Relaxed surfaces of RbTiTe2 (R-3m)

Miller indices refer to the conventional cell with roughly a = 4.2 Å, c = 25.3 Å. A slab's termination, or an adsorbate's site, needn't be the most stable one. Unless it was free, the lattice is the bulk crystal's, which may come from another functional.

A (10-14) slab (8 Rb, 16 Te and 8 Ti atoms, net moment 8 μB), relaxed in r2SCAN:
32
Lattice="8.2998 0 0 0 9.7902 0 0 0 25.9592" pbc="T T F"
Rb 4.145 3.735 7.896
Rb 8.295 3.735 7.896
Te 2.073 6.871 7.891
Te 6.223 6.871 7.891
Te 2.068 0.767 8.49
Te 6.218 0.767 8.49
Ti 4.146 8.618 8.723
Ti 8.296 8.618 8.723
Rb 2.057 5.54 11.201
Rb 6.207 5.54 11.201
Ti 2.054 0.694 11.346
Ti 6.204 0.694 11.346
Te 4.132 8.503 11.402
Te 8.282 8.503 11.402
Te 4.135 2.627 11.624
Te 8.285 2.627 11.624
Te 2.089 0.69 14.335
Te 6.239 0.69 14.335
Ti 0.02 2.623 14.613
Ti 4.17 2.623 14.613
Te 2.093 4.605 14.557
Te 6.243 4.605 14.557
Rb 0.018 7.568 14.759
Rb 4.168 7.568 14.759
Ti 2.078 4.49 17.236
Ti 6.228 4.49 17.236
Te 0.007 2.551 17.47
Te 4.157 2.551 17.47
Te 0.002 6.237 18.068
Te 4.152 6.237 18.068
Rb 2.079 9.372 18.063
Rb 6.229 9.372 18.063

A (11-23) slab (24 Rb, 48 Te and 24 Ti atoms, net moment 24 μB), relaxed in r2SCAN:
96
Lattice="8.7581 0 0 -4.001 28.6481 0 0 0 28.191" pbc="T T F"
Rb 1.293 11.414 6.43
Rb -0.708 25.738 6.43
Te 1.667 8.026 7.456
Te -0.334 22.35 7.456
Te 0.521 14.111 8.494
Te -1.48 28.435 8.494
Rb 7.176 7.14 9.094
Rb 5.176 21.464 9.094
Te 4.259 4.298 9.194
Te 3.551 11.574 9.232
Te 2.258 18.622 9.194
Te 1.55 25.898 9.232
Rb 7.811 0.023 9.482
Rb 5.811 14.347 9.482
Ti 2.264 9.312 9.571
Ti 0.263 23.636 9.571
Ti 3.217 1.94 9.844
Ti 1.217 16.264 9.844
Te 0.043 10.075 10.729
Te -1.957 24.399 10.729
Te 0.941 2.741 10.873
Te -1.06 17.066 10.873
Ti 1.38 12.668 10.984
Ti -0.621 26.992 10.984
Ti 2.521 4.98 11.308
Te 3.524 7.738 11.307
Ti 0.521 19.304 11.308
Te 1.523 22.062 11.307
Te 4.75 0.784 11.673
Te 2.75 15.108 11.673
Rb 6.605 3.792 11.874
Rb 4.604 18.116 11.874
Rb 5.652 10.704 11.98
Rb 3.652 25.028 11.98
Te 0.281 6.315 12.521
Te -1.719 20.639 12.521
Te -0.811 13.464 12.701
Te -2.811 27.788 12.701
Ti 2.417 1.674 13.062
Ti 1.39 8.902 13.078
Ti 0.416 15.998 13.062
Ti -0.61 23.226 13.078
Te 2.525 11.498 13.438
Te 0.524 25.823 13.438
Te 3.613 4.229 13.641
Te 1.612 18.553 13.641
Rb 5.746 7.124 13.915
Rb 3.746 21.448 13.915
Rb 4.768 14.155 14.276
Rb 2.767 28.479 14.276
Te 0.144 2.726 14.55
Te -1.857 17.05 14.55
Te -0.768 9.781 14.753
Te -2.769 24.105 14.753
Ti 1.34 5.282 15.129
Ti 0.366 12.377 15.113
Ti -0.66 19.606 15.129
Ti -1.634 26.701 15.113
Te 2.567 7.815 15.49
Te 0.566 22.139 15.49
Te 3.475 0.64 15.67
Te 1.475 14.964 15.67
Rb 4.862 10.575 16.211
Rb 2.861 24.9 16.211
Rb 5.91 3.163 16.317
Rb 3.909 17.487 16.317
Te 7.765 6.171 16.518
Te 5.764 20.496 16.518
Ti 1.236 1.975 16.883
Te -1.767 13.541 16.884
Ti -0.765 16.299 16.883
Te -3.768 27.865 16.884
Ti 0.377 8.611 17.206
Ti -1.624 22.935 17.206
Te 2.816 4.214 17.318
Te 0.815 18.538 17.318
Te 1.713 11.204 17.462
Te -0.288 25.528 17.462
Ti 0.54 5.015 18.347
Ti -1.461 19.339 18.347
Ti -0.508 11.967 18.62
Ti -2.508 26.291 18.62
Rb 4.704 6.932 18.709
Rb 2.703 21.256 18.709
Te 8.256 2.657 18.997
Te 6.964 9.705 18.959
Te 6.256 16.981 18.997
Te 4.963 24.029 18.959
Rb 3.338 14.139 19.097
Rb 1.338 28.463 19.097
Te 1.235 7.168 19.697
Te -0.765 21.492 19.697
Te 0.09 13.254 20.735
Te -1.911 27.578 20.735
Rb 0.463 9.865 21.761
Rb -1.537 24.189 21.761

A (10-11) slab (12 Rb, 24 Te and 12 Ti atoms, net moment 12 μB), relaxed in r2SCAN:
48
Lattice="8.2998 0 0 0 17.0563 0 0 0 26.8125" pbc="T T F"
Rb 4.161 1.612 8.61
Rb 2.064 10.14 8.61
Te 4.278 6.935 8.806
Te 1.947 15.464 8.806
Te 8.153 7.013 8.887
Te 6.372 15.541 8.887
Rb 0.055 1.223 9.585
Rb 6.17 9.751 9.585
Ti 2.084 6.414 9.974
Ti 4.141 14.942 9.974
Te 6.21 3.787 10.604
Te 0.015 12.315 10.604
Te 2.071 3.913 10.685
Te 4.154 12.441 10.685
Ti 8.001 5.665 11.492
Ti 6.524 14.193 11.492
Ti 4.377 5.609 11.576
Ti 1.848 14.137 11.576
Te 2.054 7.336 12.462
Te 4.171 15.865 12.462
Te 6.171 7.46 12.585
Te 0.054 15.989 12.585
Rb 2.113 1.693 13.412
Rb 6.263 1.674 13.401
Rb 4.112 10.222 13.412
Rb 8.262 10.202 13.401
Te 4.204 4.435 14.227
Te 2.021 12.963 14.227
Te 0.021 4.559 14.35
Te 6.204 13.087 14.35
Ti 5.997 6.286 15.237
Ti 0.227 14.814 15.237
Ti 2.374 6.23 15.32
Ti 3.851 14.759 15.32
Te 0.004 7.982 16.128
Te 6.221 16.51 16.128
Te 4.165 8.108 16.209
Te 2.06 16.637 16.209
Ti 8.291 5.482 16.838
Ti 6.234 14.01 16.838
Rb 4.205 2.145 17.228
Rb 2.02 10.673 17.228
Te 2.222 4.883 17.925
Te 4.003 13.411 17.925
Te 6.097 4.96 18.006
Te 0.128 13.488 18.006
Rb 0.011 1.755 18.202
Rb 6.214 10.283 18.202

A (11-20) slab (8 Rb, 16 Te and 8 Ti atoms, net moment 8 μB), relaxed in r2SCAN:
32
Lattice="7.3611 0 0 2.3802 8.4284 0 0 0 30.4737" pbc="T T F"
Rb 0 0 7.37
Te 2.772 2.925 7.691
Te 6.969 5.503 7.691
Ti 4.871 4.214 8.679
Rb 3.681 0 9.704
Ti 1.19 4.214 9.872
Te 6.234 2.454 10.117
Te 3.507 5.974 10.117
Te 2.455 2.666 12.002
Ti 4.871 4.214 12.019
Te 7.287 5.763 12.002
Rb 0 0 12.296
Rb 3.681 0 14.113
Ti 1.19 4.214 14.107
Te 6.083 2.714 14.199
Te 3.659 5.715 14.199
Te 2.402 2.714 16.275
Te 7.339 5.715 16.275
Rb 0 0 16.361
Ti 4.871 4.214 16.367
Rb 3.681 0 18.178
Te 6.135 2.666 18.471
Ti 1.19 4.214 18.455
Te 3.606 5.763 18.471
Te 2.554 2.454 20.357
Te 7.188 5.974 20.357
Ti 4.871 4.214 20.602
Rb 0 0 20.77
Ti 1.19 4.214 21.795
Te 6.452 2.925 22.783
Te 3.289 5.503 22.783
Rb 3.681 0 23.103
